Relaxed structures from a DFT study of a 3-layer stack of MoSi2N4 in AbBcBbA BcCaCcB CaAbAaC stacking; sites lettered from the bottom, anions in capitals

They can include metastable forms, forms that only their symmetry keeps from distorting, and reference structures, such as a clean host or a free molecule. Many lattices were held, and may come from another functional.

A free-standing sheet (3 Mo, 12 N and 6 Si atoms), relaxed in r2SCAN+rVV10:
21
Lattice="2.5036 -1.4454 0 2.5036 1.4454 0 0 0 42" pbc="T T F"
N 0 0 7.584
Si 1.669 0 8.079
N 1.669 0 9.814
Mo 3.338 0 11.06
N 1.669 0 12.307
Si 1.669 0 14.041
N 0 0 14.533
N 1.669 0 17.527
Si 3.338 0 18.02
N 3.338 0 19.754
Mo 0 0 21
N 3.338 0 22.247
Si 3.338 0 23.981
N 1.669 0 24.473
N 3.338 0 27.466
Si 0 0 27.959
N 0 0 29.694
Mo 1.669 0 30.94
N 0 0 32.186
Si 0 0 33.921
N 3.338 0 34.416

A free-standing sheet (3 Mo, 12 N and 6 Si atoms), relaxed in rev-vdW-DF2:
21
Lattice="2.5144 -1.4517 0 2.5144 1.4517 0 0 0 42" pbc="T T F"
N 0 0 7.529
Si 1.676 0 8.031
N 1.676 0 9.776
Mo 3.353 0 11.022
N 1.676 0 12.268
Si 1.676 0 14.013
N 0 0 14.513
N 1.676 0 17.508
Si 3.353 0 18.01
N 3.353 0 19.754
Mo 0 0 21
N 3.353 0 22.246
Si 3.353 0 23.991
N 1.676 0 24.491
N 3.353 0 27.486
Si 0 0 27.987
N 0 0 29.732
Mo 1.676 0 30.978
N 0 0 32.224
Si 0 0 33.969
N 3.353 0 34.471

A free-standing sheet (3 Mo, 12 N and 6 Si atoms), relaxed in optB86b-vdW:
21
Lattice="2.5139 -1.4514 0 2.5139 1.4514 0 0 0 42" pbc="T T F"
N 0 0 7.527
Si 1.676 0 8.032
N 1.676 0 9.777
Mo 3.352 0 11.023
N 1.676 0 12.269
Si 1.676 0 14.015
N 0 0 14.518
N 1.676 0 17.505
Si 3.352 0 18.009
N 3.352 0 19.754
Mo 0 0 21
N 3.352 0 22.246
Si 3.352 0 23.991
N 1.676 0 24.494
N 3.352 0 27.482
Si 0 0 27.986
N 0 0 29.731
Mo 1.676 0 30.977
N 0 0 32.223
Si 0 0 33.968
N 3.352 0 34.473

A free-standing sheet (3 Mo, 12 N and 6 Si atoms), relaxed in LDA:
21
Lattice="2.4929 -1.4392 0 2.4929 1.4392 0 0 0 42" pbc="T T F"
N 0 0 7.63
Si 1.662 0 8.125
N 1.662 0 9.857
Mo 3.324 0 11.088
N 1.662 0 12.319
Si 1.662 0 14.052
N 0 0 14.545
N 1.662 0 17.542
Si 3.324 0 18.037
N 3.324 0 19.769
Mo 0 0 21
N 3.324 0 22.231
Si 3.324 0 23.963
N 1.662 0 24.457
N 3.324 0 27.454
Si 0 0 27.949
N 0 0 29.681
Mo 1.662 0 30.912
N 0 0 32.143
Si 0 0 33.875
N 3.324 0 34.371
